Relaxed structures from a DFT study of interstitial O in a stack of amorphous SiO2 between Ru(0001) electrodes with 1.1 more O per nm²

They can include metastable forms and reference structures, such as a clean host or a free molecule. Learned potentials proposed many of the starting structures, and made any amorphous part.

A periodic cell (O75Ru75Si36, net moment 1.1 μB), relaxed in HSE06:
186
Lattice="9.7515 0 0 0.3751 9.7442 0 0.5397 -0.2174 29.5115" pbc="T T T"
Ru 2.283 1.175 0.044
Ru 4.914 1.854 0.011
Ru 0.39 3.183 0.044
Ru 8.346 5.03 0.042
Ru 9.463 0.489 0.085
Ru 7.587 2.531 0.068
Ru 3.086 3.843 0.065
Ru 5.709 4.448 0.075
Ru 1.267 5.744 0.094
Ru 3.749 6.339 0.067
Ru 6.488 7.026 0.088
Ru 9.077 7.698 0.093
Ru 4.581 8.919 0.088
Ru 7.205 9.608 0.104
Ru 1.972 8.364 0.157
Ru 1.196 0.125 2.131
Ru 3.829 0.753 2.074
Ru 6.449 1.42 2.058
Ru 9.089 2.046 2.101
Ru 1.951 2.713 2.058
Ru 4.581 3.353 2.068
Ru 7.194 4.012 2.093
Ru 9.823 4.65 2.098
Ru 2.707 5.297 2.125
Ru 5.338 5.951 2.087
Ru 7.953 6.598 2.105
Ru 3.479 7.892 2.144
Ru 6.093 8.548 2.117
Ru 8.717 9.2 2.11
Ru 0.791 7.23 2.15
Ru 9.458 0.56 4.222
Ru 2.361 1.206 4.213
Ru 4.973 1.845 4.2
Ru 7.592 2.484 4.225
Ru 0.47 3.137 4.227
Ru 3.094 3.783 4.216
Ru 5.711 4.444 4.224
Ru 8.346 5.088 4.231
Ru 1.212 5.733 4.232
Ru 3.861 6.379 4.227
Ru 6.467 7.033 4.236
Ru 9.104 7.68 4.242
Ru 1.96 8.328 4.226
Ru 4.605 9 4.218
Ru 7.212 9.648 4.23
Ru 1.219 0.104 6.333
Ru 3.855 0.748 6.34
Ru 9.098 2.058 6.342
Ru 1.963 2.711 6.336
Ru 7.212 4.002 6.34
Ru 7.979 6.582 6.337
Ru 0.862 7.257 6.338
Ru 3.473 7.915 6.346
Ru 6.08 8.553 6.338
Ru 8.738 9.21 6.336
Ru 6.46 1.413 6.377
Ru 4.597 3.354 6.351
Ru 9.836 4.647 6.358
Ru 2.722 5.299 6.363
Ru 5.344 5.953 6.359
Ru 9.495 0.553 8.363
Ru 2.349 1.193 8.364
Ru 4.973 1.858 8.371
Ru 7.589 2.468 8.381
Ru 0.523 3.137 8.375
Ru 3.084 3.807 8.363
Ru 5.685 4.414 8.389
Ru 8.337 5.059 8.417
Ru 1.279 5.715 8.378
Ru 3.807 6.377 8.368
Ru 6.567 7.084 8.39
Ru 9.054 7.716 8.351
Ru 2.011 8.357 8.376
Ru 4.56 8.99 8.382
Ru 7.254 9.643 8.372
O 7.911 7.734 10.043
O 8.237 5.159 10.342
Si 8.186 6.546 11.199
O 9.591 6.735 11.976
O 6.902 6.611 12.151
O 5.582 8.852 12.615
O 2.695 0.312 12.8
O 1.984 5.502 13.04
O 4.407 6.494 12.986
Si 5.804 7.303 13.115
Si 0.787 6.594 13.31
Si 4.215 0.102 13.432
O 1.52 8.015 13.546
O 4.915 1.504 13.813
Si 3.43 5.493 13.812
O 4.243 4.094 13.888
Si 2.412 9.219 14.099
O 7.626 1.588 14.197
O 9.961 2.506 14.549
O 9.618 6.259 14.566
O 6.342 7.274 14.612
O 3.952 8.944 14.665
Si 4.345 2.721 14.753
O 7.958 4.22 14.78
O 2.84 2.344 15.083
Si 8.44 2.704 15.103
O 1.241 0.304 15.209
O 3.053 5.997 15.3
Si 1.368 1.903 15.524
Si 8.843 5.315 15.643
O 5.274 2.865 16.075
Si 6.453 7.101 16.213
O 9.866 4.496 16.54
O 7.778 6.227 16.472
O 8.389 2.427 16.703
O 5.102 6.424 16.819
Si 3.474 6.494 16.768
O 6.625 8.557 16.881
O 1.212 2.361 17.039
O 2.928 7.993 17.075
Si 5.568 2.645 17.671
Si 9.587 3.111 17.666
O 2.76 5.619 17.943
O 6.256 1.213 17.958
Si 6.195 9.431 18.162
O 4.151 2.784 18.441
O 6.465 3.78 18.35
O 4.609 9.525 18.362
Si 3.246 8.714 18.496
O 8.99 4.289 18.718
O 1.729 -0.002 18.909
O 9.701 2.006 19.04
Si 7.531 4.501 19.3
O 6.983 6.035 19.382
Si 2.782 6.028 19.527
O 6.791 8.733 19.495
O 3.501 7.493 19.572
Si 1.154 1.26 19.765
Si 3.664 3.163 19.921
O 2.308 2.346 20.178
O 3.501 4.755 20.206
Si 7.331 7.387 20.172
O 8.93 7.496 20.249
O 1.435 6.272 20.381
O 7.595 3.948 20.846
O 4.816 2.762 21.023
O 0.775 0.526 21.189
Si 9.98 6.838 21.268
O 6.733 7.222 21.687
O 9.343 5.578 22.077
Si 8.429 4.251 22.173
O 10.26 8.002 22.367
Si 4.699 2.331 22.548
Si 1.26 9.431 22.542
O 3.629 1.13 22.581
O 9.34 3.009 22.707
Si 6.643 7.887 23.134
O 2.654 8.832 23.136
O 6.015 1.692 23.239
O 7.709 9.132 23.197
O 7.334 4.444 23.357
O 5.177 8.53 23.357
Si 3.615 -0.16 23.531
O 4.197 3.559 23.499
O 0.516 0.767 23.736
Si 6.938 0.681 24.082
Si 9.496 2.147 24.06
O 6.887 6.808 24.337
O 8.093 1.616 24.673
Si 7.064 5.239 24.71
Si 4.243 4.132 24.992
O 3.671 0.468 25.053
O 3.292 5.41 25.204
O 6.235 -0.049 25.348
O 10.096 3.107 25.261
O 5.734 4.599 25.402
O 8.251 4.996 25.792
O 3.651 2.979 26.023
Si 3.782 1.42 26.33
Si 9.63 4.302 26.277
O 0.962 5.52 26.331
O 2.696 7.657 26.419
Si 2.488 6.027 26.455
Si 5.944 -0.165 26.9
O 5.214 1.306 27.205
O 2.716 0.62 27.325
O 5.042 8.576 27.345
Si 3.328 8.666 27.54
O 7.656 9.204 27.657
O 9.458 3.713 27.815
O 3.069 5.462 27.896

A periodic cell (O75Ru75Si36, net moment 1.5 μB), relaxed in HSE06:
186
Lattice="9.7515 0 0 0.3751 9.7442 0 0.5397 -0.2174 29.5115" pbc="T T T"
Ru 2.278 1.203 0.018
Ru 0.389 3.203 0.021
Ru 3.082 3.854 0.043
Ru 8.335 5.054 0.022
Ru 3.747 6.355 0.037
Ru 9.46 0.514 0.06
Ru 7.571 2.546 0.051
Ru 5.703 4.468 0.052
Ru 1.26 5.762 0.064
Ru 6.476 7.045 0.064
Ru 9.071 7.719 0.066
Ru 1.962 8.382 0.126
Ru 4.581 8.94 0.061
Ru 7.205 9.625 0.082
Ru 3.819 0.774 2.047
Ru 6.441 1.44 2.038
Ru 1.941 2.734 2.032
Ru 4.571 3.373 2.044
Ru 1.186 0.148 2.103
Ru 9.078 2.068 2.077
Ru 7.185 4.03 2.069
Ru 9.815 4.671 2.071
Ru 2.698 5.317 2.097
Ru 5.325 5.971 2.061
Ru 7.944 6.619 2.076
Ru 0.78 7.25 2.119
Ru 3.471 7.912 2.112
Ru 6.083 8.57 2.091
Ru 8.71 9.22 2.084
Ru 9.45 0.581 4.195
Ru 2.348 1.23 4.186
Ru 4.962 1.865 4.178
Ru 7.579 2.508 4.202
Ru 0.457 3.161 4.201
Ru 3.082 3.807 4.194
Ru 5.701 4.464 4.199
Ru 8.334 5.109 4.204
Ru 1.201 5.754 4.2
Ru 3.846 6.4 4.199
Ru 6.453 7.055 4.208
Ru 9.092 7.701 4.214
Ru 1.948 8.351 4.194
Ru 4.591 9.021 4.19
Ru 7.201 9.672 4.202
Ru 1.208 0.128 6.295
Ru 3.838 0.774 6.302
Ru 6.446 1.44 6.347
Ru 9.083 2.085 6.307
Ru 1.944 2.733 6.302
Ru 4.583 3.375 6.325
Ru 7.205 4.023 6.315
Ru 9.819 4.672 6.327
Ru 2.707 5.329 6.33
Ru 5.325 5.975 6.326
Ru 7.966 6.605 6.301
Ru 0.849 7.28 6.307
Ru 3.455 7.936 6.308
Ru 6.062 8.582 6.3
Ru 8.722 9.236 6.299
Ru 9.487 0.574 8.33
Ru 2.338 1.225 8.334
Ru 4.956 1.887 8.346
Ru 0.499 3.168 8.348
Ru 3.063 3.824 8.338
Ru 1.258 5.745 8.344
Ru 3.806 6.393 8.341
Ru 6.525 7.119 8.331
Ru 9.04 7.75 8.311
Ru 1.98 8.381 8.346
Ru 7.236 9.658 8.339
Ru 7.58 2.498 8.358
Ru 5.664 4.437 8.358
Ru 8.312 5.088 8.396
Ru 4.538 9.007 8.351
O 7.825 7.865 9.983
O 8.079 5.248 10.352
Si 8.068 6.669 11.097
O 9.498 6.89 11.866
O 6.818 6.821 12.114
O 5.435 9.027 12.531
O 2.636 0.649 12.872
O 4.318 6.587 13.008
Si 5.68 7.473 13.021
O 1.847 5.689 13.087
Si 0.718 6.876 13.144
O 1.519 8.268 13.3
Si 4.159 0.297 13.415
Si 3.299 5.643 13.845
O 4.912 1.648 13.893
O 4.031 4.202 14.022
Si 2.368 9.393 14.036
O 7.673 4.986 14.111
O 7.501 3.612 14.536
O 9.529 6.828 14.464
O 6.212 7.533 14.536
O 3.887 9.063 14.597
O 10.045 2.577 14.701
Si 4.322 2.838 14.853
O 1.205 0.317 15.277
Si 8.553 5.855 15.258
O 2.914 6.199 15.328
O 2.895 2.331 15.377
Si 8.803 3.234 15.476
Si 1.405 1.879 15.666
O 9.347 4.672 15.992
Si 6.26 7.355 16.124
O 5.276 3.012 16.152
O 7.669 6.601 16.369
O 5.056 6.465 16.749
O 8.423 2.328 16.777
Si 3.43 6.594 16.792
O 6.302 8.802 16.809
O 1.138 2.324 17.211
O 3.069 8.12 17.197
Si 5.556 2.747 17.728
O 6.254 1.318 18.042
Si 9.489 2.549 18.018
O 2.711 5.702 17.957
Si 6.182 9.537 18.233
O 6.52 3.861 18.367
O 4.13 2.833 18.477
O 9.13 4.011 18.637
O 4.282 -0.131 18.732
Si 3.365 8.681 18.687
O 2.124 9.577 19.116
O 9.57 1.54 19.279
Si 7.696 4.457 19.28
O 7.391 6.039 19.331
O 7.004 8.704 19.332
Si 2.787 6.011 19.571
O 3.655 7.391 19.651
Si 1.179 1.03 20.021
Si 3.596 3.101 19.966
O 2.216 2.275 20.171
O 3.394 4.683 20.227
Si 7.51 7.423 20.152
O 1.476 6.35 20.434
O 9.067 7.66 20.42
O 7.744 3.857 20.789
O 4.749 2.703 21.04
O 0.851 0.373 21.438
Si 10.044 6.843 21.402
O 6.744 7.254 21.575
O 9.383 5.513 22.043
Si 8.493 4.171 22.18
O 3.58 1.044 22.545
Si 4.639 2.263 22.578
O 10.31 7.875 22.619
O 9.401 2.929 22.711
Si 1.284 9.313 22.827
Si 6.672 7.882 23.061
O 7.732 9.134 23.134
O 5.973 1.628 23.216
O 7.347 4.384 23.289
O 5.206 8.51 23.285
O 2.689 8.749 23.373
O 4.135 3.499 23.499
Si 4.038 9.556 23.585
O 0.508 0.707 23.923
Si 6.929 0.647 24.075
Si 9.499 2.124 24.128
O 6.924 6.764 24.206
O 8.048 1.639 24.641
Si 7.073 5.208 24.643
O 3.789 0.541 25.025
Si 4.219 4.13 24.985
O 3.291 5.422 25.16
O 6.273 -0.132 25.318
O 10.099 3.121 25.262
O 5.733 4.588 25.308
O 8.259 4.997 25.709
O 3.662 3 26.04
O 0.959 5.57 26.24
Si 9.64 4.347 26.265
Si 3.828 1.442 26.352
Si 2.491 6.062 26.422
O 2.724 7.686 26.361
Si 5.97 -0.185 26.892
O 5.278 1.314 27.153
O 2.734 0.629 27.27
O 5.05 8.586 27.302
Si 3.333 8.673 27.53
O 7.693 9.193 27.619
O 9.463 3.77 27.775
O 3.053 5.48 27.843
Ru 5.461 1.659 29.505

A periodic cell (O75Ru75Si36, net moment 2.5 μB), relaxed in HSE06:
186
Lattice="9.7515 0 0 0.3751 9.7442 0 0.5397 -0.2174 29.5115" pbc="T T T"
Ru 2.269 1.203 0.023
Ru 0.375 3.207 0.026
Ru 3.07 3.861 0.045
Ru 8.326 5.056 0.024
Ru 3.732 6.36 0.045
Ru 9.448 0.516 0.067
Ru 7.565 2.554 0.053
Ru 5.691 4.472 0.058
Ru 1.247 5.768 0.071
Ru 6.467 7.052 0.072
Ru 9.061 7.723 0.075
Ru 1.952 8.387 0.135
Ru 4.567 8.941 0.07
Ru 7.193 9.629 0.091
Ru 6.43 1.446 2.043
Ru 1.931 2.739 2.037
Ru 4.56 3.377 2.048
Ru 1.176 0.153 2.111
Ru 3.81 0.778 2.054
Ru 9.068 2.072 2.084
Ru 7.175 4.036 2.074
Ru 9.804 4.676 2.077
Ru 2.687 5.321 2.105
Ru 5.316 5.976 2.069
Ru 7.933 6.623 2.085
Ru 0.771 7.255 2.129
Ru 3.459 7.917 2.122
Ru 6.072 8.574 2.1
Ru 8.7 9.226 2.093
Ru 9.439 0.588 4.203
Ru 2.34 1.234 4.193
Ru 4.953 1.871 4.183
Ru 7.571 2.512 4.208
Ru 0.447 3.165 4.208
Ru 3.072 3.811 4.197
Ru 5.69 4.469 4.205
Ru 8.324 5.114 4.213
Ru 1.191 5.759 4.209
Ru 3.838 6.405 4.206
Ru 6.443 7.059 4.215
Ru 9.084 7.705 4.222
Ru 1.938 8.356 4.203
Ru 4.581 9.027 4.198
Ru 7.191 9.677 4.21
Ru 1.198 0.132 6.31
Ru 3.832 0.778 6.315
Ru 9.074 2.09 6.319
Ru 1.937 2.74 6.311
Ru 4.573 3.38 6.332
Ru 7.195 4.028 6.323
Ru 9.81 4.676 6.339
Ru 2.697 5.33 6.341
Ru 5.317 5.98 6.335
Ru 7.957 6.609 6.311
Ru 0.84 7.284 6.316
Ru 3.448 7.942 6.322
Ru 6.053 8.586 6.312
Ru 8.714 9.241 6.309
Ru 6.437 1.443 6.358
Ru 9.477 0.579 8.339
Ru 2.326 1.223 8.341
Ru 3.058 3.835 8.345
Ru 3.79 6.4 8.347
Ru 6.525 7.123 8.347
Ru 9.029 7.753 8.319
Ru 4.947 1.892 8.354
Ru 7.57 2.502 8.367
Ru 0.493 3.172 8.357
Ru 5.656 4.442 8.367
Ru 8.308 5.096 8.411
Ru 1.251 5.746 8.356
Ru 1.979 8.389 8.353
Ru 4.531 9.014 8.361
Ru 7.232 9.661 8.352
O 7.827 7.859 9.99
O 8.126 5.272 10.344
Si 8.1 6.682 11.139
O 9.534 6.904 11.877
O 6.839 6.785 12.133
O 5.408 8.977 12.597
O 2.537 0.486 12.823
O 4.333 6.577 12.988
O 1.894 5.677 13.064
Si 5.703 7.436 13.068
Si 0.679 6.761 13.229
Si 4.061 0.227 13.433
O 1.347 8.187 13.588
O 4.765 1.614 13.837
Si 3.337 5.62 13.837
O 4.106 4.196 13.949
Si 2.251 9.395 14.109
O 7.579 1.915 14.16
O 9.404 6.368 14.392
O 6.236 7.416 14.572
O 3.782 9.069 14.664
Si 4.296 2.83 14.809
O 9.999 2.897 14.788
O 1.106 0.511 15.226
Si 8.398 2.786 15.178
O 2.837 2.468 15.341
O 7.93 4.353 15.293
O 2.978 6.136 15.336
Si 1.332 2.074 15.645
Si 8.759 5.668 15.687
O 5.271 2.972 16.102
Si 6.326 7.308 16.165
O 7.749 6.634 16.49
O 10.096 5.407 16.613
O 8.404 2.212 16.746
O 5.101 6.446 16.794
Si 3.475 6.549 16.805
O 6.3 8.786 16.795
O 1.144 2.4 17.227
O 3.043 8.065 17.198
Si 5.516 2.732 17.689
Si 9.446 2.572 17.929
O 6.208 1.313 18.037
O 2.811 5.65 17.989
Si 6.152 9.529 18.207
O 4.091 2.834 18.446
O 6.445 3.853 18.368
O 9.038 4.067 18.483
Si 3.321 8.678 18.669
O 4.623 9.596 18.7
O 2.088 9.603 19.074
Si 7.643 4.462 19.229
O 9.554 1.632 19.26
O 7.306 6.034 19.332
O 6.969 8.713 19.332
Si 2.804 5.999 19.583
O 3.6 7.421 19.684
Si 3.594 3.106 19.944
Si 1.154 1.073 19.967
Si 7.476 7.423 20.126
O 2.218 2.286 20.178
O 3.42 4.683 20.27
O 1.458 6.3 20.418
O 9.042 7.625 20.374
O 7.786 3.856 20.737
O 4.755 2.679 21.016
O 0.828 0.406 21.395
Si 10.03 6.833 21.362
O 6.734 7.262 21.571
Si 8.49 4.177 22.145
O 9.368 5.527 22.059
O 3.566 1.059 22.565
Si 4.634 2.268 22.554
O 10.297 7.891 22.561
O 9.393 2.944 22.711
Si 1.273 9.327 22.765
Si 6.663 7.881 23.05
O 7.721 9.134 23.142
O 5.956 1.636 23.23
O 7.325 4.382 23.248
O 5.2 8.513 23.299
O 2.672 8.753 23.333
O 4.13 3.511 23.475
Si 4.019 9.55 23.573
O 0.5 0.704 23.89
Si 6.92 0.652 24.069
Si 9.493 2.118 24.107
O 6.918 6.761 24.2
O 8.045 1.637 24.638
Si 7.069 5.199 24.606
O 3.76 0.496 25.044
Si 4.221 4.124 24.961
O 3.292 5.414 25.173
O 6.267 -0.119 25.328
O 10.096 3.094 25.271
O 5.734 4.581 25.293
O 8.256 4.977 25.68
O 3.662 2.988 26.017
Si 3.813 1.432 26.34
Si 9.625 4.324 26.253
O 0.954 5.543 26.261
Si 2.482 6.043 26.425
O 2.703 7.671 26.381
Si 5.955 -0.184 26.89
O 5.255 1.308 27.171
O 2.724 0.63 27.29
O 5.038 8.581 27.321
Si 3.32 8.671 27.528
O 7.668 9.187 27.639
O 9.433 3.764 27.782
O 3.048 5.477 27.861
Ru 5.446 1.661 29.507

A periodic cell (O75Ru75Si36, net moment 1 μB), relaxed in HSE06:
186
Lattice="9.7515 0 0 0.3751 9.7442 0 0.5397 -0.2174 29.5115" pbc="T T T"
Ru 2.278 1.176 0.044
Ru 4.907 1.855 0.011
Ru 0.383 3.183 0.044
Ru 8.341 5.031 0.042
Ru 9.456 0.491 0.085
Ru 7.581 2.532 0.068
Ru 3.08 3.843 0.063
Ru 5.703 4.45 0.074
Ru 1.259 5.747 0.093
Ru 3.742 6.339 0.067
Ru 6.481 7.027 0.088
Ru 9.072 7.698 0.093
Ru 4.574 8.92 0.089
Ru 7.199 9.61 0.103
Ru 1.966 8.364 0.157
Ru 1.189 0.127 2.131
Ru 3.822 0.754 2.074
Ru 6.442 1.421 2.057
Ru 9.082 2.046 2.101
Ru 1.945 2.715 2.058
Ru 4.574 3.354 2.066
Ru 7.188 4.013 2.092
Ru 9.817 4.652 2.097
Ru 2.7 5.299 2.126
Ru 5.331 5.952 2.087
Ru 7.946 6.599 2.104
Ru 0.784 7.231 2.15
Ru 3.472 7.892 2.144
Ru 6.087 8.549 2.117
Ru 8.711 9.202 2.11
Ru 9.45 0.562 4.222
Ru 2.354 1.208 4.213
Ru 4.966 1.848 4.199
Ru 7.586 2.485 4.225
Ru 0.464 3.138 4.227
Ru 3.089 3.785 4.216
Ru 5.704 4.445 4.224
Ru 8.339 5.09 4.231
Ru 1.206 5.733 4.231
Ru 3.854 6.381 4.227
Ru 6.461 7.033 4.236
Ru 9.097 7.68 4.242
Ru 1.954 8.329 4.225
Ru 4.598 9 4.218
Ru 7.205 9.649 4.229
Ru 1.213 0.105 6.333
Ru 3.849 0.749 6.339
Ru 9.092 2.059 6.341
Ru 1.957 2.713 6.335
Ru 7.206 4.003 6.34
Ru 7.972 6.584 6.338
Ru 0.856 7.259 6.337
Ru 3.466 7.916 6.346
Ru 6.073 8.554 6.338
Ru 8.732 9.211 6.335
Ru 6.454 1.414 6.377
Ru 4.59 3.356 6.352
Ru 9.829 4.648 6.358
Ru 2.716 5.301 6.364
Ru 5.337 5.956 6.36
Ru 9.488 0.554 8.363
Ru 2.344 1.193 8.363
Ru 4.967 1.858 8.37
Ru 7.582 2.469 8.38
Ru 0.516 3.139 8.376
Ru 3.08 3.81 8.365
Ru 5.677 4.418 8.389
Ru 8.332 5.06 8.418
Ru 1.27 5.714 8.378
Ru 3.803 6.374 8.37
Ru 6.56 7.085 8.391
Ru 9.048 7.718 8.351
Ru 2.002 8.361 8.376
Ru 4.553 8.993 8.382
Ru 7.247 9.647 8.371
O 7.911 7.732 10.045
O 8.244 5.16 10.344
Si 8.191 6.546 11.201
O 9.596 6.736 11.979
O 6.908 6.612 12.155
O 5.586 8.852 12.618
O 2.7 0.315 12.807
O 1.991 5.506 13.045
O 4.416 6.493 12.994
Si 5.811 7.303 13.12
Si 0.793 6.596 13.314
Si 4.219 0.102 13.437
O 1.523 8.019 13.551
O 4.923 1.502 13.818
Si 3.436 5.493 13.818
O 4.247 4.092 13.895
Si 2.416 9.221 14.105
O 7.637 1.59 14.201
O 9.97 2.509 14.557
O 9.624 6.26 14.57
O 6.351 7.279 14.617
O 3.956 8.942 14.669
Si 4.353 2.719 14.758
O 7.965 4.222 14.788
O 2.849 2.339 15.093
Si 8.448 2.706 15.109
O 1.247 0.304 15.217
O 3.06 5.997 15.307
Si 1.375 1.904 15.531
Si 8.85 5.318 15.649
O 5.283 2.861 16.079
Si 6.462 7.106 16.217
O 9.873 4.5 16.547
O 7.786 6.231 16.478
O 8.397 2.43 16.709
O 5.109 6.43 16.823
Si 3.481 6.496 16.774
O 6.634 8.562 16.886
O 1.219 2.365 17.046
O 2.934 7.995 17.081
Si 5.574 2.646 17.677
Si 9.595 3.116 17.672
O 6.263 1.216 17.969
O 2.769 5.622 17.95
Si 6.202 9.433 18.169
O 6.474 3.783 18.348
O 4.157 2.789 18.445
O 4.616 9.525 18.369
Si 3.252 8.716 18.502
O 8.997 4.294 18.725
O 1.736 0.003 18.912
O 9.707 2.011 19.046
Si 7.536 4.503 19.303
O 6.985 6.036 19.386
Si 2.788 6.029 19.534
O 6.799 8.735 19.501
O 3.504 7.497 19.58
Si 1.159 1.263 19.77
Si 3.67 3.165 19.925
O 2.314 2.348 20.183
O 3.508 4.757 20.213
Si 7.337 7.386 20.176
O 8.936 7.492 20.251
O 1.441 6.27 20.389
O 7.597 3.947 20.849
O 4.823 2.762 21.025
O 0.779 0.526 21.192
Si 9.984 6.836 21.273
O 6.739 7.22 21.691
O 9.346 5.576 22.082
Si 8.43 4.249 22.176
O 10.261 8.001 22.37
Si 4.703 2.329 22.549
Si 1.262 9.43 22.544
O 3.633 1.128 22.58
O 9.34 3.007 22.71
Si 6.646 7.885 23.137
O 2.656 8.831 23.136
O 6.019 1.69 23.241
O 7.712 9.13 23.201
O 7.334 4.442 23.359
O 5.18 8.528 23.357
Si 3.617 -0.162 23.531
O 4.198 3.556 23.5
O 0.518 0.765 23.739
Si 6.94 0.679 24.085
Si 9.497 2.144 24.063
O 6.888 6.806 24.341
O 8.095 1.613 24.677
Si 7.063 5.237 24.712
Si 4.241 4.13 24.993
O 3.67 0.466 25.053
O 3.29 5.408 25.205
O 6.233 -0.05 25.35
O 10.096 3.105 25.264
O 5.732 4.597 25.404
O 8.249 4.992 25.794
O 3.649 2.976 26.023
Si 3.778 1.418 26.33
Si 9.628 4.299 26.279
O 0.96 5.516 26.334
O 2.691 7.655 26.418
Si 2.485 6.025 26.455
Si 5.938 -0.169 26.901
O 5.21 1.304 27.207
O 2.71 0.619 27.323
O 5.035 8.574 27.345
Si 3.321 8.665 27.54
O 7.649 9.197 27.658
O 9.453 3.71 27.817
O 3.066 5.46 27.897
